Relaxed structures: Pm-3m Ti3InN(100) on P-3m1 Ta2C(01-11)

3 cells of Ti3InN(100) on 3 of Ta2C(01-11), with [011] along [1-213]; the film is strained by +2.8% and −2.8% in the plane and +0.3% along its normal. The learned potential PET-MAD placed the film on the substrate, for up to three pairs of terminations. DFT then relaxed up to 6 Å on each side of the interface, with the rest of the substrate held and the rest of the film rigid, and the same atoms of each slab alone.

The interface (15 C, 9 In, 9 N, 30 Ta and 27 Ti atoms), relaxed in r2SCAN+rVV10:
90
Lattice="-1.5513 5.6192 0 -9.3079 0 0 0 0 35.84" pbc="T T F"
C -9.307 5.227 6.735
C -6.204 5.227 6.735
C -3.102 5.227 6.735
Ta -9.306 1.061 6.777
Ta -6.203 1.061 6.777
Ta -3.1 1.061 6.777
Ta -7.757 3.74 7.036
Ta -4.654 3.74 7.036
Ta -1.552 3.74 7.036
Ta -9.308 5.383 9.038
Ta -6.205 5.383 9.038
Ta -3.103 5.383 9.038
C -7.757 3.861 9.156
C -4.654 3.861 9.156
C -1.551 3.861 9.156
Ta -9.309 2.329 9.334
Ta -6.207 2.329 9.334
Ta -3.104 2.329 9.334
Ta -7.757 4.098 11.34
Ta -4.654 4.098 11.34
Ta -1.551 4.098 11.34
C -9.308 2.57 11.527
C -6.205 2.57 11.527
C -3.103 2.57 11.527
Ta -7.757 1.042 11.715
Ta -4.654 1.042 11.715
Ta -1.551 1.042 11.715
Ta -9.3 2.811 13.694
Ta -6.186 2.797 13.69
Ta -3.133 2.829 13.735
C -7.75 1.26 13.858
C -4.651 1.285 13.914
C -1.553 1.309 13.895
Ta -7.744 5.36 14.044
Ta -4.649 5.411 14.085
Ta -1.567 5.38 14.07
Ta -7.699 1.4 15.983
Ta -1.615 1.587 16.065
C -9.273 0.033 16.225
Ta -4.726 1.443 16.215
C -7.736 5.466 16.223
C -3.093 0.026 16.29
Ta -6.104 4.035 16.273
Ta -9.256 3.987 16.39
Ta -3.042 4.21 16.475
Ti -9.349 0.677 18.282
Ti -3.159 0.173 18.427
Ti -6.819 2.472 18.421
Ti -7.83 5.247 18.376
N -5.035 1.207 18.548
N -8.692 3.078 18.603
N -2.925 4.692 18.623
Ti -4.066 2.935 18.714
Ti -1.305 3.375 18.659
In -7.904 0.132 20.713
Ti -5.159 1.155 20.7
Ti -8.654 2.923 20.7
In -5.872 4 20.681
Ti -2.934 4.787 20.73
In -2.251 1.899 20.763
Ti -3.278 0.148 22.814
Ti -0.388 1.033 22.817
N -5.093 1.1 22.787
Ti -6.894 2.051 22.815
N -8.707 2.948 22.792
Ti -4.072 2.963 22.804
Ti -1.207 3.85 22.794
Ti -7.683 4.846 22.81
N -3.018 4.803 22.805
In -7.93 0.143 24.89
Ti -5.084 1.076 24.881
In -2.242 2.016 24.89
Ti -8.704 2.949 24.881
In -5.862 3.889 24.89
Ti -3.016 4.822 24.881
N -5.094 1.081 26.922
N -8.713 2.954 26.922
N -3.025 4.827 26.922
Ti -3.284 0.143 27.028
Ti -0.433 1.077 27.039
Ti -6.903 2.016 27.028
Ti -4.053 2.95 27.039
Ti -1.215 3.889 27.028
Ti -7.672 4.823 27.039
Ti -5.09 1.079 28.974
Ti -8.709 2.953 28.974
Ti -3.021 4.826 28.974
In -7.936 0.143 29.162
In -2.247 2.017 29.162
In -5.867 3.889 29.162

The strained slab of Pm-3m Ti3InN(100) alone (9 In, 9 N and 27 Ti atoms), relaxed in r2SCAN+rVV10:
45
Lattice="-1.5513 5.6192 0 -9.3079 0 0 0 0 24" pbc="T T F"
N -5.089 1.099 6.673
N -8.708 2.972 6.673
N -3.02 4.845 6.673
Ti -3.279 0.162 6.937
Ti -0.435 1.099 6.929
Ti -6.899 2.035 6.937
Ti -4.054 2.972 6.929
Ti -1.21 3.909 6.937
Ti -7.674 4.845 6.929
In -7.933 0.162 8.903
Ti -5.088 1.099 8.897
In -2.244 2.035 8.903
Ti -8.708 2.972 8.897
In -5.864 3.909 8.903
Ti -3.02 4.845 8.897
Ti -3.279 0.162 10.981
N -5.089 1.099 10.973
Ti -0.435 1.099 10.992
Ti -6.898 2.035 10.981
N -8.708 2.972 10.973
Ti -4.054 2.972 10.992
Ti -1.21 3.908 10.981
Ti -7.674 4.845 10.992
N -3.02 4.845 10.973
In -7.934 0.164 13.065
Ti -5.088 1.097 13.056
In -2.246 2.037 13.065
Ti -8.708 2.97 13.056
In -5.866 3.91 13.065
Ti -3.02 4.843 13.056
N -5.098 1.102 15.097
N -8.717 2.975 15.097
N -3.029 4.848 15.097
Ti -3.288 0.164 15.203
Ti -0.437 1.098 15.214
Ti -6.907 2.037 15.203
Ti -4.056 2.971 15.214
Ti -1.219 3.91 15.203
Ti -7.676 4.844 15.214
Ti -5.094 1.101 17.149
Ti -8.713 2.974 17.149
Ti -3.025 4.847 17.149
In -7.939 0.165 17.337
In -2.251 2.038 17.337
In -5.871 3.911 17.337

The interface (15 C, 9 In, 9 N, 30 Ta and 27 Ti atoms), relaxed in r2SCAN+rVV10:
90
Lattice="-1.5513 5.6192 0 -9.3079 0 0 0 0 35.84" pbc="T T F"
Ta -9.306 1.061 6.747
Ta -6.203 1.061 6.747
Ta -3.1 1.061 6.747
C -9.307 5.227 6.705
C -6.204 5.227 6.705
C -3.102 5.227 6.705
Ta -7.757 3.74 7.006
Ta -4.654 3.74 7.006
Ta -1.552 3.74 7.006
Ta -9.308 5.383 9.008
Ta -6.205 5.383 9.008
Ta -3.103 5.383 9.008
C -7.757 3.861 9.125
C -4.654 3.861 9.125
C -1.551 3.861 9.125
Ta -9.309 2.329 9.304
Ta -6.207 2.329 9.304
Ta -3.104 2.329 9.304
Ta -7.757 4.098 11.309
Ta -4.654 4.098 11.309
Ta -1.551 4.098 11.309
C -9.308 2.57 11.497
C -6.205 2.57 11.497
C -3.103 2.57 11.497
Ta -7.757 1.042 11.685
Ta -4.654 1.042 11.685
Ta -1.551 1.042 11.685
Ta -9.307 2.805 13.673
Ta -6.191 2.804 13.68
Ta -3.106 2.808 13.684
C -7.753 1.268 13.847
C -4.647 1.27 13.88
C -1.552 1.277 13.881
Ta -7.749 5.362 14.013
Ta -4.653 5.364 13.989
Ta -1.564 5.383 14.04
Ta -7.73 1.385 15.99
Ta -4.662 1.404 16.075
Ta -1.596 1.47 16.075
C -4.648 5.538 16.13
Ta -9.276 4.045 16.269
Ta -6.149 4.028 16.342
Ta -3.084 4.097 16.349
C -7.721 5.494 16.258
C -10.848 5.59 16.275
Ti -9.408 0.663 18.461
Ti -7.773 5.05 18.506
In -3.192 0.012 18.554
In -6.912 2.194 18.59
In -1.252 3.379 18.639
Ti -4.08 2.744 18.658
N -0.405 0.884 20.619
N -7.68 4.71 20.632
Ti -7.909 0.014 20.67
Ti -5.106 0.974 20.68
Ti -2.225 1.751 20.723
Ti -8.722 2.813 20.713
N -4.035 2.788 20.732
Ti -5.854 3.82 20.696
Ti -2.94 4.598 20.671
Ti -0.423 0.897 22.761
In -6.898 1.877 22.775
Ti -4.047 2.794 22.799
In -1.184 3.72 22.784
Ti -7.654 4.696 22.763
In -4.814 5.597 22.78
Ti -5.072 0.92 24.875
N -0.424 0.924 24.852
Ti -2.236 1.858 24.878
Ti -8.691 2.793 24.875
N -4.044 2.798 24.852
Ti -5.856 3.731 24.878
N -7.663 4.671 24.852
Ti -3.003 4.666 24.875
Ti -9.475 5.604 24.878
In -6.882 1.859 26.944
In -1.194 3.732 26.944
In -4.813 5.605 26.944
Ti -0.418 0.92 26.96
Ti -4.038 2.793 26.96
Ti -7.657 4.666 26.96
Ti -5.074 0.917 28.949
Ti -2.227 1.856 28.927
Ti -8.694 2.79 28.949
Ti -5.847 3.729 28.927
Ti -3.006 4.663 28.949
Ti -9.466 5.602 28.927
N -0.418 0.917 29.188
N -4.037 2.79 29.188
N -7.657 4.663 29.188

The strained slab of Pm-3m Ti3InN(100) alone (9 In, 9 N and 27 Ti atoms), relaxed in r2SCAN+rVV10:
45
Lattice="-1.5513 5.6192 0 -9.3079 0 0 0 0 24" pbc="T T F"
In -6.836 1.857 6.684
In -1.148 3.73 6.686
In -4.767 5.603 6.685
Ti -0.372 0.921 6.836
Ti -3.992 2.793 6.836
Ti -7.611 4.667 6.835
N -0.372 0.921 8.85
N -3.992 2.794 8.85
N -7.611 4.667 8.85
Ti -5.026 0.921 8.881
Ti -2.182 1.857 8.866
Ti -8.646 2.794 8.881
Ti -5.801 3.73 8.866
Ti -2.958 4.667 8.881
Ti -9.421 5.604 8.866
Ti -0.372 0.921 10.929
In -6.836 1.857 10.941
Ti -3.992 2.794 10.929
In -1.147 3.731 10.941
Ti -7.611 4.667 10.929
In -4.767 5.604 10.941
Ti -5.022 0.921 13.027
N -0.374 0.925 13.003
Ti -2.186 1.858 13.029
Ti -8.642 2.794 13.027
N -3.994 2.798 13.003
Ti -5.806 3.731 13.029
N -7.614 4.671 13.003
Ti -2.954 4.667 13.027
Ti -9.426 5.604 13.029
Ti -0.369 0.92 15.111
In -6.832 1.859 15.095
Ti -3.988 2.793 15.111
In -1.144 3.732 15.095
Ti -7.608 4.666 15.111
In -4.764 5.605 15.095
Ti -5.025 0.917 17.1
Ti -2.177 1.856 17.078
Ti -8.645 2.791 17.1
Ti -5.797 3.729 17.078
Ti -2.956 4.664 17.1
Ti -9.417 5.602 17.078
N -0.368 0.917 17.339
N -3.988 2.79 17.339
N -7.608 4.663 17.339
